Relaxed structures: Pm-3m VRh3(110) on Fm-3m NiSi2(110)

1 cell of VRh3(110) on 1 of NiSi2(110), with [001] along [1-10]; the film is strained by +0.8% and +0.8% in the plane and −0.3% along its normal. The learned potential PET-MAD placed the film on the substrate, for up to three pairs of terminations. DFT then relaxed up to 6 Å on each side of the interface, with the rest of the substrate held and the rest of the film rigid, and the same atoms of each slab alone.

The interface (7 Ni, 15 Rh, 14 Si and 5 V atoms), relaxed in r2SCAN+rVV10:
41
Lattice="3.8004 0 0 0 5.3745 0 0 0 38.4" pbc="T T F"
Si 1.904 1.429 6.68
Si 1.905 3.952 6.678
Ni 0.003 0.004 6.79
Si 0.003 1.353 8.577
Si 0.002 4.027 8.576
Ni 1.902 2.69 8.728
Ni 0 0.001 10.52
Si 1.901 1.33 10.526
Si 1.9 4.046 10.528
Si 0 1.344 12.405
Ni 1.9 2.687 12.405
Si 0 4.031 12.405
Ni 0 0.001 14.292
Si 1.9 1.334 14.3
Si 1.9 4.04 14.296
Ni 1.9 2.685 16.125
Si 0 1.341 16.235
Si 0 4.034 16.239
Ni 0 0.004 18.03
Si 1.9 1.401 18.101
Si 1.9 3.971 18.083
Rh 1.9 2.672 20.035
Rh 1.9 5.367 19.978
V 0 1.368 21.275
Rh 0 4.048 21.358
Rh 1.9 0.017 22.631
Rh 1.9 2.715 22.674
V 0 4.052 23.89
Rh 0 1.355 23.952
Rh 1.9 0.014 25.275
Rh 1.9 2.701 25.275
V 0 1.358 26.604
Rh 0 4.045 26.604
Rh 1.9 0.007 27.931
Rh 1.9 2.706 27.929
Rh 0 1.357 29.236
V 3.799 4.047 29.257
Rh 1.901 0.031 30.644
Rh 1.9 2.682 30.642
V 3.8 1.357 31.633
Rh 0 4.041 31.776

The strained slab of Pm-3m VRh3(110) alone (15 Rh and 5 V atoms), relaxed in r2SCAN+rVV10:
20
Lattice="3.8004 0 0 0 5.3745 0 0 0 25.6" pbc="T T F"
Rh 1.899 0.047 6.944
Rh 1.899 2.627 6.944
V 0 1.337 8.123
Rh 3.799 4.024 8.232
Rh 1.898 2.687 9.52
Rh 1.899 5.362 9.519
Rh 3.799 1.337 10.843
V 3.8 4.024 10.806
Rh 1.899 2.681 12.142
Rh 1.899 5.368 12.142
V 3.799 1.337 13.471
Rh 3.799 4.024 13.471
Rh 1.898 2.686 14.797
Rh 1.898 5.361 14.798
Rh 3.799 1.336 16.103
V 3.798 4.027 16.124
Rh 1.899 0.011 17.512
Rh 1.898 2.662 17.509
V 3.799 1.337 18.5
Rh 3.799 4.021 18.643

The interface (7 Ni, 15 Rh, 14 Si and 5 V atoms), relaxed in r2SCAN+rVV10:
41
Lattice="3.8004 0 0 0 5.3745 0 0 0 38.4" pbc="T T F"
Si 1.905 3.952 6.75
Si 1.904 1.429 6.752
Ni 0.003 0.004 6.862
Si 0.003 1.353 8.649
Si 0.002 4.027 8.648
Ni 1.902 2.69 8.8
Ni 0 0.001 10.592
Si 1.901 1.33 10.598
Si 1.9 4.046 10.6
Si 0 1.344 12.477
Ni 1.9 2.687 12.477
Si 0 4.031 12.477
Ni 0 5.372 14.301
Si 1.901 1.328 14.409
Si 1.901 4.023 14.43
Si 0.001 4.006 16.244
Si 0.001 1.342 16.285
Ni 1.902 2.641 16.266
Ni 0.003 5.344 18.019
Si 1.904 1.708 18.521
Si 1.904 4.352 18.848
Rh 0.004 3.26 19.825
V 0.005 0.661 20.178
Rh 1.905 1.899 21.195
Rh 1.905 4.595 21.289
Rh 0.005 0.585 22.65
V 0.005 3.295 22.637
Rh 1.905 1.956 23.919
Rh 1.905 4.63 23.955
V 0.005 0.603 25.272
Rh 0.005 3.291 25.272
Rh 1.905 1.947 26.601
Rh 1.905 4.634 26.601
Rh 0.005 0.603 27.892
V 0.009 3.292 27.947
Rh 1.904 1.952 29.222
Rh 1.904 4.627 29.22
Rh 0.005 3.291 30.513
V 0.01 0.605 30.636
Rh 1.906 1.893 31.786
Rh 1.908 4.682 31.786

The strained slab of Pm-3m VRh3(110) alone (15 Rh and 5 V atoms), relaxed in r2SCAN+rVV10:
20
Lattice="3.8004 0 0 0 5.3745 0 0 0 25.6" pbc="T T F"
Rh 0.012 3.303 6.95
V 0.013 0.617 7.102
Rh 1.912 1.941 8.052
Rh 1.913 4.665 8.052
Rh 0.013 0.615 9.465
V 0.014 3.305 9.475
Rh 1.913 1.96 10.796
Rh 1.913 4.647 10.796
V 0.013 0.616 12.129
Rh 0.013 3.304 12.129
Rh 1.913 1.96 13.457
Rh 1.913 4.647 13.457
Rh 0.014 0.616 14.749
V 0.017 3.305 14.803
Rh 1.912 1.966 16.079
Rh 1.912 4.64 16.077
Rh 0.013 3.304 17.37
V 0.018 0.618 17.493
Rh 1.914 1.906 18.643
Rh 1.917 4.695 18.643

The interface (7 Ni, 15 Rh, 14 Si and 5 V atoms), relaxed in r2SCAN+rVV10:
41
Lattice="3.8004 0 0 0 5.3745 0 0 0 38.4" pbc="T T F"
Si 1.904 1.429 6.605
Si 1.905 3.952 6.603
Ni 0.003 0.004 6.715
Si 0.003 1.353 8.502
Si 0.002 4.027 8.501
Ni 1.902 2.69 8.654
Ni 0 0.001 10.445
Si 1.901 1.33 10.451
Si 1.9 4.046 10.453
Si 0 1.344 12.331
Ni 1.9 2.687 12.331
Si 0 4.031 12.331
Si 1.894 1.345 14.239
Si 1.894 4.027 14.241
Ni 3.797 5.373 14.206
Si 3.781 1.327 16.148
Ni 1.889 2.684 16.123
Si 3.781 4.042 16.148
Ni 3.72 5.37 17.995
Si 1.819 1.331 18.085
Si 1.819 4.035 18.089
Rh 3.704 2.68 18.907
Rh 1.808 0 20.089
V 1.799 2.683 20.478
Rh 3.705 1.323 21.464
Rh 3.705 4.043 21.453
V 1.803 0 22.858
Rh 1.804 2.686 22.874
Rh 3.704 4.039 24.142
Rh 3.704 1.333 24.157
Rh 1.804 0 25.485
V 1.804 2.687 25.485
Rh 3.702 1.34 26.808
Rh 3.702 4.026 26.782
Rh 1.803 2.685 28.091
V 1.806 0.015 28.174
Rh 3.703 4.075 29.396
Rh 3.703 1.341 29.495
V 1.805 2.643 30.62
Rh 1.804 5.323 30.729
Rh 3.711 3.306 31.855

The strained slab of Pm-3m VRh3(110) alone (15 Rh and 5 V atoms), relaxed in r2SCAN+rVV10:
20
Lattice="3.8004 0 0 0 5.3745 0 0 0 25.92" pbc="T T F"
Rh 3.707 3.127 6.593
Rh 1.805 5.305 7.689
V 1.806 2.698 7.862
Rh 3.706 1.347 8.931
Rh 3.705 4.073 9.024
V 1.806 -0.001 10.266
Rh 1.805 2.674 10.344
Rh 3.705 1.336 11.637
Rh 3.705 4.024 11.645
V 1.806 2.676 12.964
Rh 1.806 5.363 12.964
Rh 3.704 1.328 14.286
Rh 3.704 4.015 14.261
Rh 1.805 2.673 15.57
V 1.808 0.003 15.652
Rh 3.705 4.064 16.874
Rh 3.705 1.329 16.974
V 1.806 2.632 18.098
Rh 1.806 5.311 18.207
Rh 3.713 3.295 19.333
